Relaxed structures from a DFT study of interstitial F at the coincidence interface of RuAl(110) with N-terminated TiN(111)

They can include metastable forms and reference structures, such as a clean host or a free molecule. Learned potentials proposed many of the starting structures, and made any amorphous part.

A periodic cell (Al78FN84Ru78Ti63), relaxed in r2SCAN with the first 68 atoms held:
304
Lattice="-2.9827 8.4365 0 -17.8964 -4.2182 0 0.0428 -0.6317 20.9972" pbc="T T T"
Ti -6.276 -0.769 17.341
Ti -1.321 0.802 17.264
Ti -15.205 1.019 17.34
Ti -4.257 1.421 17.283
Ti -18.213 1.636 17.342
Ti -11.225 5.445 17.327
Ti -3.301 6.458 17.33
Ti -16.229 -4.036 17.393
Ti -11.24 -2.417 17.398
Ti -17.233 -1.185 17.447
Ti -9.238 -0.168 17.371
Ti -12.188 0.432 17.402
Ti -7.21 2.055 17.411
Ti -16.2 3.789 17.416
Ti -5.223 4.242 17.444
Ti -8.235 4.855 17.353
Ti -6.272 7.06 17.384
Ti -14.247 -1.791 17.511
Ti -10.185 2.658 17.452
Ti -13.209 3.204 17.458
Ti -2.273 3.633 17.485
N -17.883 -4.485 18.329
N -19.894 1.172 18.316
N -3.921 3.05 18.325
N -17.866 3.3 18.32
N -6.909 3.782 18.322
N -18.877 -1.853 18.401
N -2.942 0.342 18.428
N -14.887 2.618 18.404
N -9.933 4.431 18.433
N -4.916 5.973 18.383
N -15.898 -2.361 18.492
N -10.828 -0.698 18.526
N -16.986 0.495 18.493
N -5.899 0.877 18.505
N -8.864 1.602 18.53
N -11.845 2.06 18.506
N -12.892 4.904 18.521
N -12.853 -2.908 18.565
N -7.933 -1.406 18.616
N -13.88 -0.031 18.613
N -7.905 6.545 18.618
Ru -12.301 -0.96 19.931
Ru -15.267 -0.964 19.99
Ru -9.402 -0.799 20.03
Ru -6.415 -0.804 19.986
Al -1.974 1.276 20.005
Ru -18.279 -0.886 20.083
Ru -3.489 -0.833 20.1
Al -13.861 1.266 20.127
Ru -9.4 3.31 20.069
Ru -12.399 3.364 20.076
Al -10.833 5.459 20.068
Al -16.813 -3.007 20.161
Al -10.811 -3.02 20.215
Al -19.839 1.221 20.199
Al -16.813 1.253 20.227
Al -10.934 1.277 20.153
Al -7.927 1.266 20.227
Al -4.974 1.277 20.187
Ru -18.278 3.332 20.22
Ru -3.528 3.348 20.229
Ru -15.349 3.351 20.187
Ru -6.46 3.392 20.171
Al -7.901 5.463 20.235
Al -4.966 5.511 20.235
Ru -3.383 7.598 20.181
Al -13.825 -3.034 20.267
Ru -18.41 -2.356 1.162
Ru -15.41 -2.36 1.217
Ru -12.381 -2.338 1.228
Al -16.873 -0.254 1.244
Al -13.908 -0.261 1.244
Ru -15.366 1.833 1.176
Ru -12.412 1.829 1.151
Ru -9.445 1.83 1.199
Ru -18.371 1.867 1.201
Ru -6.455 1.862 1.209
Ru -3.455 1.894 1.173
Al -13.864 3.97 1.246
Al -10.919 3.962 1.204
Ru -12.383 6.109 1.183
Ru -9.461 6.093 1.151
Ru -6.479 6.093 1.242
Ru -3.479 6.083 1.204
Al -10.93 -0.248 1.263
Al -7.91 -0.244 1.27
Al -4.965 -0.232 1.264
Al -2.028 -0.239 1.253
Al -19.899 3.971 1.304
Al -16.861 3.973 1.319
Al -7.978 3.97 1.269
Al -4.988 3.986 1.339
Al -1.933 3.985 1.259
Al -16.914 -2.355 3.321
Al -13.898 -2.362 3.345
Al -10.897 -2.364 3.338
Ru -15.4 -0.252 3.337
Ru -12.414 -0.257 3.342
Ru -9.416 -0.257 3.348
Ru -6.44 -0.251 3.342
Ru -18.382 -0.243 3.342
Ru -3.477 -0.239 3.345
Al -10.928 1.849 3.301
Al -19.881 1.873 3.323
Al -16.885 1.866 3.317
Al -13.902 1.854 3.298
Al -7.915 1.857 3.308
Al -4.942 1.869 3.325
Al -1.991 1.869 3.316
Ru -12.402 3.961 3.319
Ru -9.443 3.962 3.321
Al -10.912 6.073 3.323
Al -7.965 6.075 3.324
Al -4.961 6.082 3.333
Ru -3.492 8.201 3.346
Ru -18.38 3.981 3.367
Ru -15.374 3.969 3.357
Ru -6.461 3.969 3.363
Ru -3.457 3.973 3.358
Ru -15.403 -2.353 5.433
Ru -9.417 -2.38 5.441
Ru -18.411 -2.345 5.431
Al -10.901 -0.264 5.437
Al -2.005 -0.238 5.449
Ru -18.403 1.872 5.43
Ru -15.403 1.86 5.422
Ru -12.419 1.851 5.386
Ru -9.375 1.857 5.37
Ru -6.423 1.859 5.45
Al -19.895 3.986 5.445
Al -7.928 3.975 5.442
Ru -9.428 6.066 5.44
Ru -6.451 6.085 5.43
Ru -3.478 6.087 5.445
Ru -12.393 -2.368 5.453
Al -13.909 -0.258 5.471
Al -7.9 -0.264 5.459
Al -4.964 -0.252 5.46
Al -16.908 -0.241 5.461
Ru -3.48 1.87 5.464
Al -16.867 3.976 5.478
Al -13.89 3.959 5.488
Al -10.929 3.957 5.451
Al -4.949 3.977 5.458
Al -1.994 3.98 5.467
Al -10.822 1.83 7.305
Al -13.89 -2.35 7.502
Al -10.852 -2.397 7.532
Al -16.946 -2.344 7.468
Ru -9.377 -0.276 7.546
Al -13.911 1.836 7.456
Al -19.894 1.887 7.547
Al -16.96 1.892 7.473
Al -7.878 1.854 7.501
Al -2.027 1.871 7.538
Al -10.905 6.046 7.518
Al -7.955 6.071 7.512
Al -4.961 6.082 7.532
Ru -6.408 -0.269 7.634
Ru -3.499 -0.272 7.599
Ru -0.535 -0.26 7.556
Ru -18.439 -0.207 7.6
Ru -15.445 -0.221 7.595
Ru -12.358 -0.244 7.583
Al -4.957 1.869 7.578
Ru -18.402 3.991 7.56
Ru -9.393 3.966 7.558
Ru -6.427 3.995 7.58
Ru -3.48 4.006 7.628
Ru -15.373 3.929 7.675
Ru -12.407 3.879 7.659
Ru -11.877 1.892 9.54
Al -19.957 4.018 9.524
Ru -18.422 -2.362 9.605
Ru -12.433 -2.435 9.609
Ru -15.518 -2.342 9.564
Al -13.894 -0.459 9.64
Al -10.838 -0.425 9.566
Al -16.993 -0.313 9.582
Al -7.917 -0.279 9.558
Al -2.066 -0.214 9.573
Ru -9.349 1.803 9.604
Al -7.889 3.924 9.565
Al -4.91 3.93 9.637
Al -10.772 4.014 9.608
Al -17.02 4.057 9.64
Ru -9.347 -2.431 9.69
Al -4.986 -0.246 9.724
F -13.875 1.338 9.686
Ru -3.441 1.846 9.712
Ru -15.869 1.904 9.723
Ru -6.411 1.883 9.716
Al -2.003 3.954 9.657
Ru -18.534 1.977 9.815
Al -13.881 3.906 9.846
Ru -9.385 6.03 9.809
Ru -6.45 6.003 9.765
Ru -3.585 6.167 9.86
N -7.933 -1.339 11.184
N -0.024 -0.319 11.245
N -1.968 5.248 11.173
N -7.9 6.616 11.192
N -2.96 0.305 11.272
N -16.772 0.498 11.309
N -3.999 3.146 11.286
N -17.88 3.364 11.328
N -6.973 3.612 11.272
N -9.92 4.351 11.321
N -5.027 5.905 11.277
N -18.854 -1.629 11.399
N -10.92 -0.755 11.445
N -5.91 0.779 11.36
N -14.857 2.812 11.355
N -12.896 4.86 11.374
N -12.874 -2.965 11.474
N -15.88 -2.315 11.489
N -13.855 -0.172 11.531
N -8.925 1.439 11.46
N -11.953 2.121 11.496
Ti -2.636 2.004 12.335
Ti -5.655 2.553 12.349
Ti -19.507 2.783 12.292
Ti -14.538 -3.409 12.417
Ti -17.545 -2.8 12.379
Ti -9.562 -1.854 12.418
Ti -15.529 -0.631 12.416
Ti -7.605 0.355 12.445
Ti -10.614 0.964 12.367
Ti -16.503 2.193 12.357
Ti -8.62 3.159 12.39
Ti -3.655 4.775 12.398
Ti -6.603 5.377 12.433
Ti -4.612 7.625 12.398
Ti -12.543 -1.252 12.454
Ti -4.621 -0.233 12.474
Ti -18.54 -0.028 12.465
Ti -13.559 1.558 12.501
Ti -11.579 3.779 12.487
Ti -14.53 4.406 12.529
Ti -9.565 5.981 12.47
N -1.32 0.847 13.643
N -18.201 1.664 13.641
N -2.299 3.662 13.646
N -5.28 4.233 13.64
N -3.296 6.456 13.612
N -6.278 7.04 13.647
N -16.23 -4.013 13.677
N -17.2 -1.176 13.695
N -6.279 -0.787 13.69
N -9.247 -0.187 13.717
N -15.22 1.041 13.711
N -4.287 1.447 13.658
N -7.26 2.025 13.683
N -10.234 2.629 13.721
N -13.209 3.235 13.75
N -16.202 3.836 13.732
N -8.25 4.838 13.659
N -11.227 5.463 13.694
N -11.222 -2.383 13.752
N -14.214 -1.809 13.761
N -12.221 0.424 13.755
Ti -17.872 -4.543 14.82
Ti -2.974 0.266 14.845
Ti -15.891 -2.307 14.937
Ti -18.89 -1.707 14.873
Ti -7.908 -1.317 14.911
Ti -10.878 -0.72 14.924
Ti -16.858 0.496 14.899
Ti -5.95 0.883 14.891
Ti -19.87 1.118 14.864
Ti -8.908 1.497 14.928
Ti -14.872 2.708 14.946
Ti -3.942 3.113 14.855
Ti -17.866 3.291 14.869
Ti -6.929 3.712 14.873
Ti -9.897 4.329 14.907
Ti -12.878 4.927 14.947
Ti -4.984 5.932 14.87
Ti -7.941 6.534 14.891
Ti -12.892 -2.916 14.987
Ti -13.879 -0.146 14.963
Ti -11.892 2.106 14.956
N -1.646 -0.851 16.049
N -14.537 -3.435 16.13
N -17.54 -2.848 16.061
N -4.618 -0.256 16.105
N -18.542 -0.057 16.099
N -7.592 0.372 16.147
N -2.633 1.981 16.055
N -16.547 2.164 16.111
N -5.606 2.583 16.083
N -19.533 2.794 16.054
N -8.581 3.186 16.117
N -11.555 3.766 16.146
N -3.622 4.78 16.058
N -6.596 5.397 16.082
N -9.568 6.002 16.112
N -9.568 -1.829 16.152
N -12.554 -1.254 16.195
N -15.552 -0.678 16.174
N -10.562 0.976 16.162
N -13.547 1.545 16.154
N -14.529 4.364 16.163

A periodic cell (Al78FN84Ru78Ti63), relaxed in r2SCAN with the first 68 atoms held:
304
Lattice="-2.9827 8.4365 0 -17.8964 -4.2182 0 0.0428 -0.6317 20.9972" pbc="T T T"
Ti -6.276 -0.769 17.341
Ti -1.321 0.802 17.264
Ti -15.205 1.019 17.34
Ti -4.257 1.421 17.283
Ti -18.213 1.636 17.342
Ti -11.225 5.445 17.327
Ti -3.301 6.458 17.33
Ti -16.229 -4.036 17.393
Ti -11.24 -2.417 17.398
Ti -17.233 -1.185 17.447
Ti -9.238 -0.168 17.371
Ti -12.188 0.432 17.402
Ti -7.21 2.055 17.411
Ti -16.2 3.789 17.416
Ti -5.223 4.242 17.444
Ti -8.235 4.855 17.353
Ti -6.272 7.06 17.384
Ti -14.247 -1.791 17.511
Ti -10.185 2.658 17.452
Ti -13.209 3.204 17.458
Ti -2.273 3.633 17.485
N -17.883 -4.485 18.329
N -19.894 1.172 18.316
N -3.921 3.05 18.325
N -17.866 3.3 18.32
N -6.909 3.782 18.322
N -18.877 -1.853 18.401
N -2.942 0.342 18.428
N -14.887 2.618 18.404
N -9.933 4.431 18.433
N -4.916 5.973 18.383
N -15.898 -2.361 18.492
N -10.828 -0.698 18.526
N -16.986 0.495 18.493
N -5.899 0.877 18.505
N -8.864 1.602 18.53
N -11.845 2.06 18.506
N -12.892 4.904 18.521
N -12.853 -2.908 18.565
N -7.933 -1.406 18.616
N -13.88 -0.031 18.613
N -7.905 6.545 18.618
Ru -12.301 -0.96 19.931
Ru -15.267 -0.964 19.99
Ru -9.402 -0.799 20.03
Ru -6.415 -0.804 19.986
Al -1.974 1.276 20.005
Ru -18.279 -0.886 20.083
Ru -3.489 -0.833 20.1
Al -13.861 1.266 20.127
Ru -9.4 3.31 20.069
Ru -12.399 3.364 20.076
Al -10.833 5.459 20.068
Al -16.813 -3.007 20.161
Al -10.811 -3.02 20.215
Al -19.839 1.221 20.199
Al -16.813 1.253 20.227
Al -10.934 1.277 20.153
Al -7.927 1.266 20.227
Al -4.974 1.277 20.187
Ru -18.278 3.332 20.22
Ru -3.528 3.348 20.229
Ru -15.349 3.351 20.187
Ru -6.46 3.392 20.171
Al -7.901 5.463 20.235
Al -4.966 5.511 20.235
Ru -3.383 7.598 20.181
Al -13.825 -3.034 20.267
Ru -18.421 -2.352 1.153
Ru -15.416 -2.354 1.208
Ru -12.384 -2.33 1.221
Al -13.912 -0.256 1.246
Al -16.879 -0.249 1.242
Al -2.038 -0.237 1.25
Ru -15.367 1.838 1.18
Ru -12.416 1.836 1.158
Ru -9.453 1.835 1.208
Ru -18.376 1.87 1.202
Ru -6.467 1.865 1.216
Ru -3.466 1.897 1.173
Al -13.868 3.973 1.247
Al -10.925 3.966 1.208
Ru -12.386 6.113 1.179
Ru -9.466 6.097 1.151
Ru -6.485 6.095 1.241
Ru -3.485 6.085 1.205
Al -10.933 -0.243 1.266
Al -7.922 -0.238 1.278
Al -4.976 -0.229 1.267
Al -19.908 3.974 1.299
Al -16.865 3.976 1.315
Al -7.985 3.973 1.272
Al -4.997 3.988 1.339
Al -1.942 3.989 1.259
Al -10.895 -2.355 3.317
Al -16.946 -2.345 3.289
Al -13.909 -2.348 3.314
Ru -18.396 -0.23 3.34
Ru -15.415 -0.236 3.336
Ru -12.42 -0.241 3.349
Ru -3.493 -0.233 3.346
Al -19.89 1.882 3.329
Al -16.893 1.879 3.325
Al -13.911 1.864 3.331
Al -10.94 1.86 3.334
Al -7.946 1.864 3.339
Al -4.961 1.876 3.33
Al -2.012 1.877 3.303
Ru -15.383 3.976 3.349
Ru -12.412 3.963 3.324
Ru -9.456 3.968 3.329
Al -10.921 6.079 3.319
Al -7.977 6.083 3.32
Al -4.978 6.087 3.333
Ru -3.511 8.205 3.339
Ru -9.434 -0.246 3.365
Ru -6.459 -0.24 3.351
Ru -18.398 3.99 3.354
Ru -6.478 3.973 3.367
Ru -3.472 3.981 3.357
Ru -12.404 -2.353 5.4
Ru -9.423 -2.359 5.427
Ru -18.447 -2.331 5.408
Ru -15.45 -2.336 5.371
Al -2.025 -0.231 5.449
Ru -18.411 1.89 5.442
Ru -12.434 1.859 5.445
Ru -9.424 1.856 5.431
Al -19.925 3.992 5.43
Al -16.9 3.985 5.449
Al -7.955 3.973 5.449
Ru -9.437 6.082 5.436
Ru -6.473 6.092 5.432
Ru -3.498 6.098 5.443
Al -16.93 -0.218 5.46
Al -13.929 -0.232 5.462
Al -10.936 -0.244 5.483
Al -7.928 -0.245 5.48
Al -4.978 -0.235 5.464
Ru -15.422 1.877 5.452
Ru -6.451 1.869 5.462
Ru -3.5 1.884 5.461
Al -13.901 3.971 5.481
Al -10.939 3.963 5.46
Al -4.97 3.986 5.458
Al -2.011 4 5.464
Al -13.938 -2.361 7.325
Al -16.989 -2.321 7.407
Al -10.909 -2.374 7.455
Al -10.883 1.825 7.454
Al -19.913 1.9 7.538
Al -16.957 1.89 7.529
Al -13.973 1.889 7.535
Al -7.914 1.858 7.527
Al -2.054 1.883 7.533
Ru -18.45 4.013 7.545
Al -10.895 6.058 7.502
Al -7.971 6.08 7.52
Al -4.973 6.098 7.529
Ru -9.412 -0.306 7.602
Ru -6.424 -0.251 7.635
Ru -3.515 -0.262 7.602
Ru -18.457 -0.193 7.598
Ru -15.457 -0.23 7.587
Ru -0.552 -0.237 7.559
Al -4.976 1.882 7.579
Ru -12.414 3.947 7.636
Ru -15.448 3.99 7.616
Ru -9.412 3.968 7.569
Ru -6.445 4.009 7.581
Ru -3.5 4.018 7.624
Ru -12.451 -0.289 7.657
F -11.167 -2.753 9.517
Ru -15.55 -2.31 9.505
Al -19.969 4.047 9.534
Ru -18.434 -2.312 9.591
Al -10.87 -0.258 9.608
Al -16.979 -0.216 9.571
Al -7.891 -0.197 9.583
Al -2.065 -0.188 9.57
Al -13.988 0.059 9.607
Ru -9.366 1.828 9.639
Ru -12.269 1.888 9.567
Al -17.036 3.918 9.579
Al -10.799 3.934 9.614
Al -7.898 3.954 9.57
Al -4.919 3.95 9.641
Al -2.028 3.968 9.649
Al -4.997 -0.231 9.72
Ru -15.556 1.921 9.729
Ru -6.426 1.914 9.72
Ru -3.464 1.858 9.713
Ru -9.11 -2.375 9.76
Ru -13.205 -2.218 9.784
Ru -18.543 1.96 9.777
Ru -9.373 6.038 9.823
Ru -6.435 6.026 9.767
Al -13.816 3.842 9.859
Ru -3.562 6.186 9.864
N -7.877 -1.333 11.181
N -1.969 5.24 11.184
N -7.887 6.609 11.196
N -0.003 -0.337 11.253
N -2.947 0.308 11.271
N -16.725 0.503 11.314
N -3.988 3.153 11.289
N -17.851 3.341 11.309
N -6.962 3.6 11.27
N -9.902 4.324 11.308
N -5.015 5.9 11.272
N -18.854 -1.636 11.392
N -10.923 -0.736 11.432
N -5.901 0.777 11.364
N -14.852 2.856 11.401
N -12.845 4.835 11.384
N -12.83 -2.979 11.53
N -15.889 -2.311 11.474
N -13.853 -0.201 11.476
N -8.907 1.411 11.483
N -11.901 2.154 11.482
Ti -13.553 1.575 12.309
Ti -2.634 2 12.343
Ti -5.64 2.544 12.344
Ti -19.483 2.777 12.305
Ti -14.552 -3.398 12.393
Ti -17.546 -2.803 12.356
Ti -9.558 -1.856 12.379
Ti -10.591 0.973 12.372
Ti -16.495 2.183 12.381
Ti -8.604 3.146 12.39
Ti -3.638 4.774 12.395
Ti -6.585 5.368 12.434
Ti -4.601 7.621 12.4
Ti -12.525 -1.237 12.482
Ti -15.534 -0.635 12.49
Ti -4.605 -0.24 12.471
Ti -18.52 -0.026 12.45
Ti -7.584 0.348 12.468
Ti -11.563 3.781 12.535
Ti -9.533 5.966 12.479
Ti -14.51 4.404 12.566
N -1.307 0.844 13.639
N -18.188 1.662 13.634
N -2.289 3.662 13.648
N -5.268 4.228 13.642
N -3.285 6.455 13.612
N -6.268 7.035 13.645
N -16.211 -4.016 13.671
N -14.21 -1.805 13.743
N -17.202 -1.176 13.688
N -6.264 -0.798 13.691
N -9.24 -0.197 13.72
N -12.216 0.426 13.746
N -15.192 1.049 13.701
N -4.277 1.445 13.657
N -7.249 2.019 13.687
N -10.219 2.622 13.727
N -16.195 3.835 13.744
N -8.236 4.828 13.662
N -11.218 5.466 13.697
N -11.2 -2.372 13.752
N -13.196 3.216 13.752
Ti -17.863 -4.543 14.822
Ti -2.962 0.263 14.844
Ti -15.88 -2.306 14.931
Ti -18.871 -1.71 14.865
Ti -7.897 -1.328 14.913
Ti -10.849 -0.727 14.936
Ti -13.874 -0.133 14.946
Ti -16.872 0.498 14.902
Ti -5.935 0.876 14.89
Ti -19.858 1.116 14.863
Ti -8.905 1.497 14.938
Ti -11.897 2.088 14.947
Ti -14.853 2.69 14.934
Ti -3.938 3.111 14.861
Ti -17.847 3.291 14.869
Ti -6.922 3.705 14.871
Ti -9.883 4.322 14.915
Ti -4.973 5.93 14.869
Ti -7.929 6.531 14.893
Ti -12.894 -2.906 14.984
Ti -12.864 4.944 14.959
N -1.638 -0.852 16.048
N -14.533 -3.432 16.129
N -17.535 -2.85 16.062
N -4.61 -0.259 16.107
N -18.536 -0.06 16.102
N -7.584 0.37 16.149
N -2.627 1.979 16.053
N -16.538 2.164 16.11
N -5.598 2.58 16.084
N -19.527 2.795 16.052
N -8.574 3.183 16.122
N -11.551 3.764 16.143
N -3.615 4.778 16.059
N -6.587 5.394 16.083
N -9.559 5.999 16.115
N -9.562 -1.831 16.159
N -12.553 -1.25 16.192
N -15.546 -0.677 16.17
N -10.558 0.976 16.164
N -13.542 1.546 16.155
N -14.523 4.363 16.159

A periodic cell (Al78FN84Ru78Ti63), relaxed in r2SCAN with the first 68 atoms held:
304
Lattice="-2.9827 8.4365 0 -17.8964 -4.2182 0 0.0428 -0.6317 20.9972" pbc="T T T"
Ti -6.276 -0.769 17.341
Ti -1.321 0.802 17.264
Ti -15.205 1.019 17.34
Ti -4.257 1.421 17.283
Ti -18.213 1.636 17.342
Ti -11.225 5.445 17.327
Ti -3.301 6.458 17.33
Ti -16.229 -4.036 17.393
Ti -11.24 -2.417 17.398
Ti -17.233 -1.185 17.447
Ti -9.238 -0.168 17.371
Ti -12.188 0.432 17.402
Ti -7.21 2.055 17.411
Ti -16.2 3.789 17.416
Ti -5.223 4.242 17.444
Ti -8.235 4.855 17.353
Ti -6.272 7.06 17.384
Ti -14.247 -1.791 17.511
Ti -10.185 2.658 17.452
Ti -13.209 3.204 17.458
Ti -2.273 3.633 17.485
N -17.883 -4.485 18.329
N -19.894 1.172 18.316
N -3.921 3.05 18.325
N -17.866 3.3 18.32
N -6.909 3.782 18.322
N -18.877 -1.853 18.401
N -2.942 0.342 18.428
N -14.887 2.618 18.404
N -9.933 4.431 18.433
N -4.916 5.973 18.383
N -15.898 -2.361 18.492
N -10.828 -0.698 18.526
N -16.986 0.495 18.493
N -5.899 0.877 18.505
N -8.864 1.602 18.53
N -11.845 2.06 18.506
N -12.892 4.904 18.521
N -12.853 -2.908 18.565
N -7.933 -1.406 18.616
N -13.88 -0.031 18.613
N -7.905 6.545 18.618
Ru -12.301 -0.96 19.931
Ru -15.267 -0.964 19.99
Ru -9.402 -0.799 20.03
Ru -6.415 -0.804 19.986
Al -1.974 1.276 20.005
Ru -18.279 -0.886 20.083
Ru -3.489 -0.833 20.1
Al -13.861 1.266 20.127
Ru -9.4 3.31 20.069
Ru -12.399 3.364 20.076
Al -10.833 5.459 20.068
Al -16.813 -3.007 20.161
Al -10.811 -3.02 20.215
Al -19.839 1.221 20.199
Al -16.813 1.253 20.227
Al -10.934 1.277 20.153
Al -7.927 1.266 20.227
Al -4.974 1.277 20.187
Ru -18.278 3.332 20.22
Ru -3.528 3.348 20.229
Ru -15.349 3.351 20.187
Ru -6.46 3.392 20.171
Al -7.901 5.463 20.235
Al -4.966 5.511 20.235
Ru -3.383 7.598 20.181
Al -13.825 -3.034 20.267
Ru -18.421 -2.354 1.152
Ru -15.416 -2.355 1.209
Ru -12.385 -2.332 1.222
Al -16.88 -0.25 1.239
Al -13.912 -0.256 1.247
Al -2.037 -0.239 1.25
Ru -15.368 1.837 1.18
Ru -12.417 1.835 1.159
Ru -9.454 1.834 1.208
Ru -18.375 1.869 1.203
Ru -6.466 1.864 1.215
Ru -3.465 1.895 1.172
Al -13.869 3.973 1.248
Al -10.926 3.965 1.209
Ru -12.387 6.112 1.18
Ru -9.467 6.096 1.151
Ru -6.485 6.093 1.24
Ru -3.484 6.083 1.205
Al -10.935 -0.243 1.266
Al -7.921 -0.239 1.277
Al -4.975 -0.231 1.266
Al -19.906 3.972 1.3
Al -16.864 3.975 1.317
Al -7.986 3.971 1.273
Al -4.997 3.986 1.339
Al -1.941 3.988 1.258
Al -10.897 -2.355 3.317
Al -16.947 -2.349 3.288
Al -13.908 -2.349 3.315
Ru -18.395 -0.234 3.339
Ru -15.419 -0.239 3.332
Ru -12.421 -0.241 3.348
Ru -6.457 -0.245 3.348
Ru -3.492 -0.236 3.345
Al -19.888 1.878 3.331
Al -16.891 1.876 3.327
Al -13.913 1.863 3.33
Al -10.942 1.859 3.335
Al -7.947 1.861 3.337
Al -4.96 1.872 3.328
Al -2.01 1.873 3.303
Ru -12.414 3.962 3.329
Ru -9.459 3.965 3.331
Al -10.923 6.078 3.32
Al -7.975 6.079 3.318
Al -4.978 6.083 3.332
Ru -3.51 8.2 3.339
Ru -9.435 -0.248 3.363
Ru -18.395 3.986 3.359
Ru -15.383 3.976 3.355
Ru -6.477 3.969 3.365
Ru -3.471 3.977 3.357
Ru -12.403 -2.352 5.405
Ru -9.429 -2.363 5.429
Ru -18.446 -2.338 5.408
Ru -15.453 -2.347 5.367
Al -2.024 -0.238 5.448
Ru -18.406 1.885 5.446
Ru -12.44 1.862 5.444
Ru -9.425 1.854 5.429
Al -19.926 3.982 5.433
Al -7.952 3.966 5.448
Ru -9.433 6.074 5.431
Ru -6.47 6.085 5.431
Ru -3.498 6.089 5.442
Al -7.924 -0.252 5.472
Al -16.93 -0.224 5.459
Al -13.944 -0.236 5.451
Al -10.933 -0.244 5.48
Al -4.975 -0.242 5.461
Ru -15.421 1.879 5.46
Ru -6.449 1.862 5.458
Ru -3.498 1.877 5.46
Al -16.888 3.982 5.463
Al -13.908 3.97 5.499
Al -10.947 3.958 5.469
Al -4.969 3.979 5.456
Al -2.008 3.994 5.463
Al -13.947 -2.354 7.316
Al -16.991 -2.339 7.41
Al -10.912 -2.37 7.47
Al -10.891 1.829 7.455
Al -19.912 1.89 7.535
Al -16.942 1.888 7.539
Al -13.99 1.89 7.545
Al -7.906 1.852 7.523
Al -2.053 1.874 7.532
Ru -18.442 3.998 7.543
Al -10.883 6.05 7.483
Al -7.969 6.068 7.52
Al -4.972 6.088 7.529
Ru -12.475 -0.255 7.612
Ru -9.399 -0.297 7.591
Ru -6.418 -0.262 7.632
Ru -3.514 -0.272 7.601
Ru -18.457 -0.203 7.598
Ru -15.467 -0.245 7.59
Ru -0.554 -0.249 7.559
Al -4.974 1.872 7.576
Ru -9.41 3.954 7.566
Ru -6.441 4.001 7.58
Ru -3.498 4.007 7.621
Ru -15.43 4.025 7.695
Ru -12.429 3.961 7.665
Ru -15.55 -2.32 9.505
F -11.111 -2.199 9.501
Al -19.97 4.037 9.528
Ru -18.44 -2.331 9.592
Al -10.884 -0.285 9.612
Al -16.989 -0.239 9.579
Al -7.885 -0.213 9.58
Al -2.068 -0.206 9.572
Al -13.969 0.002 9.6
Ru -9.361 1.805 9.633
Ru -12.279 1.869 9.566
Al -17.048 3.866 9.591
Al -10.781 3.904 9.617
Al -7.895 3.936 9.568
Al -4.916 3.937 9.638
Ru -9.059 -2.418 9.725
Al -4.994 -0.246 9.722
Ru -3.467 1.847 9.713
Ru -15.564 1.87 9.749
Ru -6.422 1.898 9.719
Al -2.029 3.95 9.65
Ru -13.201 -2.326 9.77
Ru -18.557 1.936 9.775
Al -13.844 3.83 9.837
Ru -9.365 6.017 9.827
Ru -6.428 6.01 9.767
Ru -3.56 6.17 9.862
N -7.872 -1.328 11.19
N -1.975 5.235 11.186
N -7.881 6.613 11.191
N -0.001 -0.337 11.251
N -2.943 0.306 11.272
N -16.725 0.495 11.318
N -3.989 3.149 11.289
N -17.854 3.324 11.316
N -6.958 3.601 11.269
N -9.898 4.327 11.312
N -12.894 4.85 11.337
N -5.012 5.903 11.273
N -18.853 -1.637 11.392
N -5.899 0.778 11.368
N -14.857 2.843 11.403
N -12.815 -2.984 11.534
N -15.889 -2.31 11.472
N -10.912 -0.697 11.469
N -13.852 -0.204 11.476
N -8.909 1.422 11.486
N -11.901 2.154 11.479
Ti -13.556 1.574 12.303
Ti -2.634 1.998 12.343
Ti -5.638 2.546 12.347
Ti -19.486 2.779 12.309
Ti -14.548 -3.399 12.385
Ti -17.546 -2.804 12.357
Ti -9.556 -1.844 12.357
Ti -18.519 -0.025 12.448
Ti -10.588 0.993 12.395
Ti -16.493 2.179 12.387
Ti -8.601 3.152 12.391
Ti -3.635 4.773 12.396
Ti -6.582 5.37 12.435
Ti -4.6 7.621 12.403
Ti -12.519 -1.23 12.483
Ti -15.531 -0.639 12.492
Ti -4.606 -0.24 12.471
Ti -7.585 0.355 12.465
Ti -11.573 3.789 12.513
Ti -9.535 5.968 12.482
Ti -14.501 4.405 12.555
N -1.305 0.844 13.639
N -18.189 1.659 13.637
N -2.289 3.661 13.648
N -5.267 4.228 13.643
N -3.285 6.454 13.614
N -6.268 7.035 13.646
N -16.209 -4.016 13.669
N -14.207 -1.809 13.741
N -17.201 -1.177 13.689
N -6.264 -0.796 13.692
N -9.238 -0.193 13.723
N -15.191 1.047 13.702
N -4.276 1.445 13.658
N -7.249 2.022 13.689
N -10.225 2.634 13.726
N -13.196 3.218 13.747
N -16.195 3.834 13.744
N -8.235 4.832 13.663
N -11.224 5.471 13.685
N -11.198 -2.371 13.75
N -12.218 0.429 13.75
Ti -17.863 -4.544 14.823
Ti -2.961 0.263 14.845
Ti -15.878 -2.309 14.93
Ti -18.871 -1.712 14.865
Ti -7.898 -1.326 14.91
Ti -10.85 -0.726 14.939
Ti -13.874 -0.133 14.946
Ti -16.872 0.495 14.905
Ti -5.935 0.878 14.892
Ti -19.857 1.114 14.864
Ti -8.904 1.501 14.942
Ti -11.9 2.094 14.947
Ti -14.854 2.69 14.933
Ti -3.938 3.111 14.862
Ti -17.848 3.289 14.868
Ti -6.922 3.706 14.873
Ti -9.887 4.324 14.911
Ti -4.972 5.929 14.87
Ti -7.928 6.532 14.895
Ti -12.896 -2.908 14.981
Ti -12.865 4.948 14.951
N -1.637 -0.852 16.049
N -14.532 -3.433 16.129
N -17.535 -2.851 16.062
N -4.611 -0.259 16.108
N -18.536 -0.06 16.103
N -7.586 0.371 16.148
N -2.627 1.979 16.053
N -16.538 2.164 16.109
N -5.598 2.58 16.084
N -19.527 2.794 16.052
N -8.575 3.185 16.122
N -11.553 3.767 16.142
N -3.615 4.777 16.06
N -6.587 5.395 16.084
N -9.559 6.001 16.114
N -9.561 -1.831 16.158
N -12.552 -1.251 16.192
N -15.546 -0.678 16.17
N -10.558 0.978 16.164
N -13.542 1.546 16.155
N -14.523 4.363 16.157
